Relaxed surfaces of Mo2P (P21/m)

Miller indices refer to the conventional cell with roughly a = 4.7 Å, b = 3.2 Å, c = 6.3 Å, beta = 109.3°. A slab's termination, or an adsorbate's site, needn't be the most stable one. Unless it was free, the lattice is the bulk crystal's, which may come from another functional.

A (011) slab (20 Mo and 10 P atoms), relaxed in r2SCAN:
30
Lattice="4.7089 0 0 -2.1061 6.745 0 0 0 27.5626" pbc="T T F"
Mo -0.091 4.859 7.624
P 1.382 2.998 7.804
Mo 3.666 2.396 7.945
P 3.431 0.009 8.106
Mo 1.14 0.672 8.704
Mo 2.553 4.859 9.042
Mo -0.009 3.372 10.086
Mo 3.612 0.805 10.519
P 1.368 1.55 10.884
P 1.224 5.211 11.06
Mo -1.032 5.95 11.456
Mo 2.605 3.371 11.883
Mo -0.008 1.888 12.892
Mo 1.517 6.057 13.32
P 1.373 0.055 13.693
P 1.23 3.705 13.87
Mo -1.02 4.448 14.243
Mo 2.611 1.873 14.671
Mo -0.002 0.389 15.679
Mo 1.529 4.555 16.106
P -0.727 5.294 16.503
P 1.234 2.211 16.679
Mo 3.699 2.955 17.044
Mo 2.611 0.388 17.477
Mo 2.652 5.646 18.52
Mo 1.463 3.088 18.858
P -0.828 3.751 19.457
Mo 3.645 1.364 19.617
P 1.221 0.762 19.759
Mo 0.587 5.646 19.939

A (100) slab (16 Mo and 8 P atoms), relaxed in r2SCAN:
24
Lattice="3.1728 0 0 0 6.3138 0 0 0 31.3545" pbc="T T F"
P 0.793 0.816 7.274
Mo 2.38 2.441 8.228
Mo 2.38 5.54 8.257
Mo 0.793 0.852 9.838
Mo 0.793 3.888 9.852
P 2.38 5.53 10.748
P 0.793 2.364 11.728
Mo 2.38 0.742 12.595
Mo 2.38 3.987 12.592
Mo 0.793 2.395 14.315
Mo 0.793 5.468 14.321
P 2.38 0.781 15.193
P 0.793 3.931 16.162
Mo 2.38 2.317 17.04
Mo 2.38 5.558 17.034
Mo 0.793 0.725 18.762
Mo 0.793 3.97 18.76
P 2.38 2.348 19.626
P 0.793 5.497 20.606
Mo 2.38 0.824 21.503
Mo 2.38 3.86 21.517
Mo 0.793 2.271 23.127
Mo 0.793 5.487 23.098
P 2.38 3.896 24.08

A (010) slab (20 Mo and 10 P atoms), relaxed in r2SCAN:
30
Lattice="4.7089 0 0 -2.1061 5.9522 0 0 0 28.8576" pbc="T T F"
P 1.468 4.739 7.071
Mo -0.906 5.164 7.494
Mo 0.006 2.821 7.583
P 1.334 1.259 8.73
Mo 3.589 0.496 8.908
Mo 2.564 3.372 8.908
Mo -0.002 2.555 10.486
P 1.21 4.638 10.462
Mo -1.034 5.464 10.464
P 1.36 1.322 12.031
Mo 2.605 3.387 12.037
Mo 3.606 0.486 12.051
Mo -0.006 2.566 13.64
P 1.232 4.631 13.641
Mo -1.025 5.462 13.63
Mo 3.628 0.49 15.228
P 1.371 1.321 15.217
Mo 2.609 3.386 15.218
Mo -0.002 2.565 16.821
P 1.242 4.63 16.827
Mo -1.003 5.467 16.807
Mo 3.637 0.488 18.393
P 1.392 1.314 18.396
Mo 2.604 3.397 18.372
Mo 0.039 2.58 19.949
Mo -0.987 5.456 19.949
P 1.269 4.693 20.128
Mo 2.597 3.132 21.275
Mo 3.508 0.788 21.363
P 1.135 1.213 21.787

A (10-1) slab (16 Mo and 8 P atoms), relaxed in r2SCAN:
24
Lattice="3.1728 0 0 0 6.4964 0 0 0 29.9157" pbc="T T F"
Mo 2.38 4.596 7.508
P 0.793 6.451 7.494
Mo 0.793 2.325 7.596
P 2.38 2.792 9.249
Mo 2.38 0.425 9.475
Mo 0.793 4.665 9.652
Mo 2.38 2.712 11.624
Mo 0.793 0.384 11.771
P 0.793 4.502 12.066
P 2.38 0.968 13.529
Mo 2.38 5.085 13.809
Mo 0.793 2.744 13.993
Mo 2.38 0.816 15.923
Mo 0.793 4.971 16.107
P 0.793 2.592 16.386
P 2.38 5.554 17.849
Mo 2.38 3.175 18.144
Mo 0.793 0.847 18.291
Mo 2.38 5.391 20.264
Mo 0.793 3.135 20.441
P 0.793 0.768 20.667
Mo 2.38 1.235 22.319
P 2.38 3.605 22.422
Mo 0.793 5.46 22.408
